Relaxed structures: Fd-3m C(111) on P63/mmc BN(0001)

7 cells of C(111) on 7 of BN(0001), with [1-32] along [5-4-10]; the film is strained by −0.6% and −0.6% in the plane and +0.2% along its normal. The learned potential PET-MAD placed the film on the substrate, for up to three pairs of terminations. DFT then relaxed up to 6 Å on each side of the interface, with the rest of the substrate held and the rest of the film rigid, and the same atoms of each slab alone.

The interface (B42C98H7N42), relaxed in r2SCAN+rVV10:
189
Lattice="-1.2511 6.5011 0 -5.0046 -4.3341 0 0 0 46.08" pbc="T T F"
B -4.988 -2.889 6.635
N -4.988 -1.444 6.634
N -2.486 -1.444 6.634
B -3.737 -0.722 6.635
B -1.234 -0.722 6.635
N -3.737 0.723 6.634
N -1.235 0.723 6.634
B -4.988 1.445 6.635
B -2.486 1.445 6.635
N -4.988 2.89 6.634
N -2.486 2.89 6.634
B -3.737 3.612 6.635
B -1.234 3.612 6.635
N -1.235 5.057 6.634
N -5.014 -2.898 9.958
B -5.014 -1.454 9.958
B -2.512 -1.454 9.958
N -3.763 -0.732 9.958
N -1.261 -0.731 9.958
B -3.763 0.713 9.958
B -1.261 0.713 9.958
N -5.014 1.436 9.958
N -2.512 1.436 9.958
B -5.014 2.88 9.958
B -2.512 2.88 9.958
N -3.763 3.603 9.958
N -1.261 3.603 9.958
B -1.261 5.047 9.958
B -5.005 -2.889 13.326
N -5.005 -1.445 13.326
N -2.502 -1.445 13.326
B -3.753 -0.722 13.326
B -1.251 -0.722 13.326
N -3.753 0.722 13.326
N -1.251 0.722 13.326
B -5.005 1.445 13.326
B -2.502 1.445 13.326
N -5.005 2.889 13.326
N -2.502 2.889 13.326
B -3.753 3.612 13.326
B -1.251 3.612 13.326
N -1.251 5.056 13.326
N -5.005 -2.889 16.562
B -5.005 -1.445 16.562
B -2.502 -1.445 16.562
N -3.753 -0.722 16.562
N -1.251 -0.722 16.562
B -3.753 0.722 16.562
B -1.251 0.722 16.562
N -5.005 1.445 16.562
N -2.502 1.445 16.562
B -5.005 2.889 16.562
B -2.502 2.889 16.562
N -3.753 3.612 16.562
N -1.251 3.612 16.562
B -1.251 5.056 16.562
B -4.989 -2.863 19.845
N -4.99 -1.418 19.837
B -3.739 -0.694 19.844
N -3.739 0.749 19.837
B -4.989 1.47 19.839
N -2.487 2.916 19.848
B -1.237 3.639 19.835
N -1.235 5.082 19.836
N -2.487 -1.419 19.856
B -1.234 -0.696 19.858
N -1.236 0.749 19.85
B -2.488 1.471 19.85
N -4.99 2.915 19.851
B -3.738 3.637 19.852
N -1.236 -0.667 22.848
B -2.488 -1.378 22.885
N -4.991 -2.79 22.96
N -3.757 -0.635 22.984
B -1.258 0.798 22.973
B -4.952 -1.351 23.126
N -2.469 1.517 23.206
N -3.734 3.686 23.174
B -5.006 3.028 23.262
B -3.565 0.664 23.72
B -2.551 2.888 23.806
B -1.54 5.199 23.815
N -5.108 1.652 23.95
N -1.099 3.669 23.866
C -5.6 -0.666 25.406
C -3.241 0.326 25.378
C -5.141 1.839 25.446
C -2.38 5.227 25.404
C -2.821 2.783 25.454
C -3.541 -2.188 25.557
C -0.893 1.199 25.596
C -4.989 -2.005 25.834
C -2.641 -1.039 25.788
C -4.644 0.481 25.936
C -2.315 1.424 25.926
C -4.247 2.979 25.923
C -0.326 -0.121 25.955
C -1.955 3.895 26.008
C -4.982 -1.997 27.514
C -2.653 -1.061 27.473
C -0.326 -0.138 27.516
C -4.638 0.471 27.487
C -2.306 1.409 27.51
C -4.263 2.958 27.502
C -1.942 3.888 27.516
C -4.441 -3.336 28.005
C -4.083 -0.86 27.988
C -1.764 0.069 27.998
C -3.736 1.612 28.002
C -1.411 2.544 28.011
C -3.374 4.097 28.003
C -1.05 5.018 28.022
C -4.447 -3.336 29.552
C -4.09 -0.86 29.552
C -1.766 0.069 29.552
C -3.732 1.617 29.552
C -1.409 2.546 29.552
C -3.375 4.093 29.552
C -1.051 5.022 29.552
C -3.553 -2.201 30.067
C -5.519 -0.653 30.067
C -3.196 0.275 30.067
C -0.872 1.204 30.067
C -5.162 1.823 30.067
C -2.838 2.752 30.067
C -2.481 5.229 30.067
C -3.553 -2.201 31.611
C -5.519 -0.653 31.611
C -3.196 0.275 31.611
C -0.872 1.204 31.611
C -5.162 1.823 31.611
C -2.838 2.752 31.611
C -2.481 5.229 31.611
C -4.983 -1.995 32.125
C -2.66 -1.066 32.125
C -0.336 -0.137 32.125
C -4.626 0.482 32.125
C -2.302 1.411 32.125
C -4.268 2.958 32.125
C -1.945 3.887 32.125
C -4.983 -1.995 33.669
C -2.66 -1.066 33.669
C -0.336 -0.137 33.669
C -4.626 0.482 33.669
C -2.302 1.411 33.669
C -4.268 2.958 33.669
C -1.945 3.887 33.669
C -4.447 -3.336 34.184
C -4.09 -0.86 34.184
C -1.766 0.069 34.184
C -3.732 1.617 34.184
C -1.409 2.546 34.184
C -3.375 4.093 34.184
C -1.051 5.022 34.184
C -4.447 -3.336 35.722
C -4.089 -0.859 35.722
C -1.766 0.07 35.722
C -3.732 1.617 35.722
C -1.408 2.546 35.722
C -3.374 4.094 35.722
C -1.051 5.023 35.722
C -3.553 -2.2 36.235
C -5.519 -0.652 36.235
C -3.195 0.276 36.235
C -0.872 1.205 36.235
C -5.161 1.824 36.235
C -2.838 2.753 36.235
C -2.48 5.229 36.235
C -3.553 -2.201 37.777
C -5.519 -0.653 37.777
C -3.195 0.276 37.777
C -0.872 1.205 37.777
C -5.161 1.824 37.777
C -2.838 2.753 37.777
C -2.48 5.229 37.777
C -4.982 -1.995 38.262
C -2.659 -1.066 38.262
C -0.335 -0.137 38.262
C -4.625 0.482 38.262
C -2.301 1.411 38.262
C -4.267 2.959 38.262
C -1.944 3.887 38.262
H -4.981 -1.993 39.362
H -2.657 -1.064 39.362
H -0.334 -0.135 39.362
H -4.623 0.484 39.362
H -2.3 1.413 39.362
H -4.266 2.961 39.362
H -1.942 3.889 39.362
